Relaxed crystal structures

CuMnInTe3 (Cm), relaxed in r2SCAN:
{"group": "Cm", "cell": {"a": 14.692, "b": 4.423, "c": 6.254, "beta": 115.17}, "sites": [["Cu", "2a", 0, 0, 0], ["Mn", "2a", 0.3391, 0, 0.3274], ["In", "2a", 0.6648, 0, 0.641], ["Te", "2a", 0.1613, 0, 0.9236], ["Te", "2a", 0.4964, 0, 0.2083], ["Te", "2a", 0.8461, 0, 0.5892]]}

MnTe (P63mc), relaxed in r2SCAN:
{"group": "P6_3mc", "cell": {"a": 4.458, "c": 7.326}, "sites": [["Mn", "2b", "1/3", "2/3", 0], ["Te", "2b", "1/3", "2/3", 0.3736]]}

ZnMnTe2 (P-4m2), relaxed in r2SCAN:
{"group": "P-4m2", "cell": {"a": 4.369, "c": 6.273}, "sites": [["Mn", "1a", 0, 0, 0], ["Zn", "1c", 0.5, 0.5, 0.5], ["Te", "2g", 0, 0.5, 0.2582]]}

ZnCoMnTe3 (Imm2), relaxed in r2SCAN:
{"group": "Imm2", "cell": {"a": 4.312, "b": 4.32, "c": 18.524}, "sites": [["Co", "2a", 0, 0, 0], ["Mn", "2a", 0, 0, 0.6675], ["Zn", "2a", 0, 0, 0.3393], ["Te", "2b", 0, 0.5, 0.0782], ["Te", "2b", 0, 0.5, 0.7562], ["Te", "2b", 0, 0.5, 0.4221]]}

MnTe (Cm), relaxed in r2SCAN:
{"group": "Cm", "cell": {"a": 7.812, "b": 4.096, "c": 10.911, "beta": 104.41}, "sites": [["Mn", "2a", 0, 0, 0], ["Mn", "2a", 0.227, 0, 0.3199], ["Mn", "2a", 0.5763, 0, 0.6328], ["Te", "2a", 0.4946, 0, 0.1984], ["Te", "2a", 0.6473, 0, 0.8857], ["Te", "2a", 0.8545, 0, 0.5223]]}

Na2MnTe2 (P3m1), relaxed in r2SCAN:
{"group": "P3m1", "cell": {"a": 4.794, "c": 7.507}, "sites": [["Na", "1a", 0, 0, 0], ["Te", "1b", "1/3", "2/3", 0.2753], ["Mn", "1c", "2/3", "1/3", 0.4059], ["Te", "1c", "2/3", "1/3", 0.7746], ["Na", "1b", "1/3", "2/3", 0.6758]]}

CuMnFeTe3 (Imm2), relaxed in r2SCAN:
{"group": "Imm2", "cell": {"a": 4.275, "b": 4.294, "c": 18.249}, "sites": [["Fe", "2a", 0, 0, 0], ["Mn", "2a", 0, 0, 0.6769], ["Cu", "2a", 0, 0, 0.3406], ["Te", "2b", 0, 0.5, 0.0819], ["Te", "2b", 0, 0.5, 0.764], ["Te", "2b", 0, 0.5, 0.4206]]}

CsMnFeTe3 (Pmm2), relaxed in r2SCAN:
{"group": "Pmm2", "cell": {"a": 4.391, "b": 4.342, "c": 10.909}, "sites": [["Fe", "1a", 0, 0, 0], ["Te", "1b", 0, 0.5, 0.1354], ["Mn", "1d", 0.5, 0.5, 0.2912], ["Te", "1c", 0.5, 0, 0.4296], ["Cs", "1b", 0, 0.5, 0.6384], ["Te", "1c", 0.5, 0, 0.8771]]}

CsFeTe2 (I-4m2), relaxed in r2SCAN:
{"group": "I-4m2", "cell": {"a": 4.328, "c": 15.407}, "sites": [["Cs", "2a", 0, 0, 0], ["Fe", "2c", 0, 0.5, 0.25], ["Te", "4e", 0, 0, 0.3419]]}

Mn2VTe3 (R3m), relaxed in PBE:
{"group": "R3m", "cell": {"a": 4.15, "c": 28.226}, "sites": [["Mn", "3a", 0, 0, 0], ["Mn", "3a", 0, 0, 0.1127], ["V", "3a", 0, 0, 0.2132], ["Te", "3a", 0, 0, 0.6059], ["Te", "3a", 0, 0, 0.3883], ["Te", "3a", 0, 0, 0.8328]]}

MnFeVTe3 (R3m), relaxed in PBE:
{"group": "R3m", "cell": {"a": 4.149, "c": 27.006}, "sites": [["Mn", "3a", 0, 0, 0], ["V", "3a", 0, 0, 0.1134], ["Fe", "3a", 0, 0, 0.21], ["Te", "3a", 0, 0, 0.608], ["Te", "3a", 0, 0, 0.3924], ["Te", "3a", 0, 0, 0.8326]]}
